Relaxed structures: Cmcm YGe(010) on Fm-3m Cu(110)

3 cells of YGe(010) on 6 of Cu(110), with [100] along [1-1-2]; the film is strained by +4.5% and +2.2% in the plane and −1.0% along its normal. The learned potential PET-MAD placed the film on the substrate, for up to three pairs of terminations. DFT then relaxed up to 6 Å on each side of the interface, with the rest of the substrate held and the rest of the film rigid, and the same atoms of each slab alone.

The interface (60 Cu, 18 Ge and 18 Y atoms), relaxed in r2SCAN+rVV10:
96
Lattice="2.5239 3.5694 0 -10.0957 7.1388 0 0 0 40.32" pbc="T T F"
Cu -1.258 1.783 6.779
Cu -6.306 5.352 6.779
Cu -3.782 5.352 6.779
Cu -1.258 5.352 6.779
Cu -8.83 8.921 6.779
Cu -6.306 8.921 6.779
Cu -5.044 3.568 7.914
Cu -2.52 3.568 7.914
Cu 0.004 3.568 7.914
Cu -10.092 7.137 7.914
Cu -7.568 7.137 7.914
Cu -5.044 7.137 7.914
Cu -1.257 1.785 9.212
Cu -6.305 5.354 9.212
Cu -3.781 5.354 9.212
Cu -1.257 5.354 9.212
Cu -8.829 8.924 9.212
Cu -6.305 8.924 9.212
Cu 0.001 0 10.447
Cu -5.046 3.569 10.447
Cu -2.523 3.569 10.447
Cu 0.001 3.569 10.447
Cu -7.57 7.139 10.447
Cu -5.046 7.139 10.447
Cu -1.262 1.785 11.685
Cu 1.262 1.785 11.685
Cu -6.31 5.354 11.685
Cu -3.786 5.354 11.685
Cu -1.262 5.354 11.685
Cu -6.31 8.924 11.685
Cu -0.002 0.015 12.944
Cu -2.511 3.581 12.942
Cu -7.595 7.123 12.927
Cu -5.071 7.107 12.928
Cu -2.529 7.127 12.931
Cu 0.015 3.599 12.964
Cu 1.252 1.813 14.213
Cu -1.235 1.855 14.223
Cu -6.355 5.284 14.189
Cu -3.799 5.33 14.18
Cu -1.239 5.386 14.22
Cu -6.354 8.874 14.174
Cu -0.01 0.027 15.426
Cu -7.649 7.048 15.376
Cu -5.126 7.032 15.419
Cu -2.542 7.091 15.442
Cu -2.5 3.647 15.47
Cu 0.059 3.704 15.505
Cu -6.393 5.149 16.689
Cu -3.86 5.32 16.724
Cu -6.448 8.74 16.662
Cu 1.254 1.821 16.764
Cu -1.158 2.024 16.765
Cu -1.23 5.495 16.796
Cu -7.692 6.828 17.742
Cu -10.037 7.156 17.828
Cu -2.469 3.764 18.038
Cu 0.197 3.909 18.012
Cu -5.289 6.944 17.951
Cu -2.683 7.109 18.051
Ge -6.951 4.957 19.516
Ge -1.191 5.711 19.482
Ge 1.984 3.523 20.019
Y -4.07 5.349 20.055
Y -7.524 7.873 20.14
Y -0.863 2.753 20.228
Y -4.54 8.318 22.526
Y -1.217 5.894 22.551
Y 2.169 3.521 22.723
Ge -4.138 5.319 23.068
Ge -7.468 7.68 23.146
Ge -0.82 2.95 23.192
Ge 0.904 1.748 24.962
Ge -2.462 4.127 24.962
Ge -5.827 6.507 24.962
Y 0.482 4.721 25.507
Y -2.883 7.1 25.507
Y -6.249 9.48 25.507
Y 0.902 1.745 27.892
Y -2.463 4.125 27.892
Y -5.828 6.504 27.892
Ge 0.483 4.719 28.439
Ge -2.882 7.098 28.439
Ge -6.247 9.478 28.439
Ge 2.161 3.535 30.201
Ge -1.204 5.915 30.201
Ge -4.569 8.294 30.201
Y -0.782 2.937 30.796
Y -4.148 5.316 30.796
Y -7.513 7.696 30.796
Y 2.156 3.534 33.355
Y -1.209 5.914 33.355
Y -4.574 8.293 33.355
Ge -0.788 2.943 33.596
Ge -4.153 5.323 33.596
Ge -7.519 7.702 33.596

The strained slab of Cmcm YGe(010) alone (18 Ge and 18 Y atoms), relaxed in r2SCAN+rVV10:
36
Lattice="2.5239 3.5694 0 -10.0957 7.1388 0 0 0 26.88" pbc="T T F"
Ge 2.144 3.512 6.515
Ge -1.222 5.892 6.515
Ge -4.587 8.271 6.515
Y -0.801 2.914 6.755
Y -4.166 5.294 6.755
Y -7.531 7.674 6.755
Y 2.147 3.507 9.331
Y -1.218 5.886 9.331
Y -4.583 8.266 9.331
Ge -0.798 2.913 9.903
Ge -4.164 5.293 9.903
Ge -7.529 7.672 9.903
Ge 0.886 1.722 11.702
Ge -2.479 4.102 11.702
Ge -5.844 6.482 11.702
Y 0.465 4.696 12.247
Y -2.901 7.075 12.247
Y -6.266 9.455 12.247
Y 0.885 1.72 14.632
Y -2.48 4.099 14.632
Y -5.846 6.479 14.632
Ge 0.466 4.694 15.179
Ge -2.899 7.073 15.179
Ge -6.264 9.453 15.179
Ge 2.144 3.51 16.941
Ge -1.222 5.89 16.941
Ge -4.587 8.27 16.941
Y -0.8 2.912 17.536
Y -4.165 5.291 17.536
Y -7.53 7.671 17.536
Y 2.139 3.509 20.095
Y -1.226 5.889 20.095
Y -4.592 8.268 20.095
Ge -0.806 2.918 20.337
Ge -4.171 5.298 20.337
Ge -7.536 7.677 20.337

The interface (60 Cu, 18 Ge and 18 Y atoms), relaxed in r2SCAN+rVV10:
96
Lattice="2.5239 3.5694 0 -10.0957 7.1388 0 0 0 40.32" pbc="T T F"
Cu -1.258 1.783 6.916
Cu -6.306 5.352 6.916
Cu -3.782 5.352 6.916
Cu -1.258 5.352 6.916
Cu -8.83 8.921 6.916
Cu -6.306 8.921 6.916
Cu -5.044 3.568 8.052
Cu -2.52 3.568 8.052
Cu 0.004 3.568 8.052
Cu -10.092 7.137 8.052
Cu -7.568 7.137 8.052
Cu -5.044 7.137 8.052
Cu -1.257 1.785 9.349
Cu -6.305 5.354 9.349
Cu -3.781 5.354 9.349
Cu -1.257 5.354 9.349
Cu -8.829 8.924 9.349
Cu -6.305 8.924 9.349
Cu 0.001 0 10.584
Cu -5.046 3.569 10.584
Cu -2.523 3.569 10.584
Cu 0.001 3.569 10.584
Cu -7.57 7.139 10.584
Cu -5.046 7.139 10.584
Cu -1.262 1.785 11.822
Cu 1.262 1.785 11.822
Cu -6.31 5.354 11.822
Cu -3.786 5.354 11.822
Cu -1.262 5.354 11.822
Cu -6.31 8.924 11.822
Cu -5.048 7.139 13.029
Cu -2.536 3.562 13.081
Cu 0 3.569 13.069
Cu -10.086 7.146 13.08
Cu -2.53 7.121 13.111
Cu -7.566 7.155 13.109
Cu -1.263 1.784 14.311
Cu 1.281 1.813 14.338
Cu -1.283 5.323 14.34
Cu -6.309 5.355 14.31
Cu -3.791 5.328 14.361
Cu -6.306 8.947 14.357
Cu -5.046 7.141 15.423
Cu -2.582 3.511 15.577
Cu 0 3.568 15.579
Cu -10.042 7.193 15.575
Cu -2.535 7.113 15.671
Cu -7.561 7.159 15.665
Cu -1.261 1.784 16.777
Cu -6.302 5.357 16.8
Cu -1.366 5.225 16.876
Cu -8.732 9.041 16.872
Cu -3.756 5.3 16.972
Cu -6.342 8.976 16.958
Cu -5.045 7.149 17.724
Cu 0.119 0.261 18.052
Cu -2.645 3.297 18.052
Cu 0.006 3.565 18.099
Cu -5.114 3.692 18.279
Cu -7.504 6.999 18.274
Ge -1.256 1.778 19.573
Y -1.741 4.944 19.986
Y -8.342 9.296 19.98
Y -5.044 7.109 20.25
Ge -4.642 4.202 20.718
Ge -7.97 6.458 20.714
Ge -2.942 2.964 22.377
Ge -9.67 7.692 22.372
Ge -6.307 5.328 22.515
Y 0.004 3.542 22.835
Y -3.323 5.909 23.003
Y -6.766 8.317 23.001
Y -2.941 2.948 25.351
Y -6.306 5.327 25.351
Y -9.672 7.707 25.351
Ge 0.006 3.542 25.898
Ge -3.36 5.922 25.898
Ge -6.725 8.301 25.898
Ge -1.678 4.735 27.712
Ge -5.043 7.115 27.712
Ge -8.408 9.494 27.712
Y -1.258 1.759 28.257
Y -4.623 4.139 28.257
Y -7.989 6.519 28.257
Y -1.682 4.734 30.642
Y -5.047 7.114 30.642
Y -8.412 9.493 30.642
Ge -1.259 1.76 31.2
Ge -4.624 4.14 31.2
Ge -7.99 6.52 31.2
Ge -2.941 2.954 33.075
Ge -6.307 5.334 33.075
Ge -9.672 7.713 33.075
Y 0 3.549 33.44
Y -3.365 5.929 33.44
Y -6.731 8.309 33.44

The strained slab of Cmcm YGe(010) alone (18 Ge and 18 Y atoms), relaxed in r2SCAN+rVV10:
36
Lattice="2.5239 3.5694 0 -10.0957 7.1388 0 0 0 26.88" pbc="T T F"
Y -1.674 4.723 6.792
Y -5.039 7.103 6.792
Y -8.404 9.482 6.792
Ge -1.252 1.748 7.121
Ge -4.618 4.128 7.121
Ge -7.983 6.508 7.121
Ge -2.936 2.938 9.058
Ge -6.301 5.317 9.058
Ge -9.667 7.697 9.058
Y 0.009 3.532 9.589
Y -3.356 5.912 9.589
Y -6.722 8.291 9.589
Y -2.936 2.937 11.987
Y -6.302 5.316 11.987
Y -9.667 7.696 11.987
Ge 0.01 3.531 12.533
Ge -3.355 5.911 12.533
Ge -6.72 8.29 12.533
Ge -1.673 4.724 14.347
Ge -5.038 7.104 14.347
Ge -8.403 9.483 14.347
Y -1.253 1.748 14.892
Y -4.619 4.128 14.892
Y -7.984 6.508 14.892
Y -1.677 4.723 17.278
Y -5.042 7.102 17.278
Y -8.408 9.482 17.278
Ge -1.254 1.749 17.835
Ge -4.62 4.129 17.835
Ge -7.985 6.508 17.835
Ge -2.937 2.943 19.711
Ge -6.302 5.322 19.711
Ge -9.667 7.702 19.711
Y 0.005 3.538 20.075
Y -3.361 5.918 20.075
Y -6.726 8.297 20.075
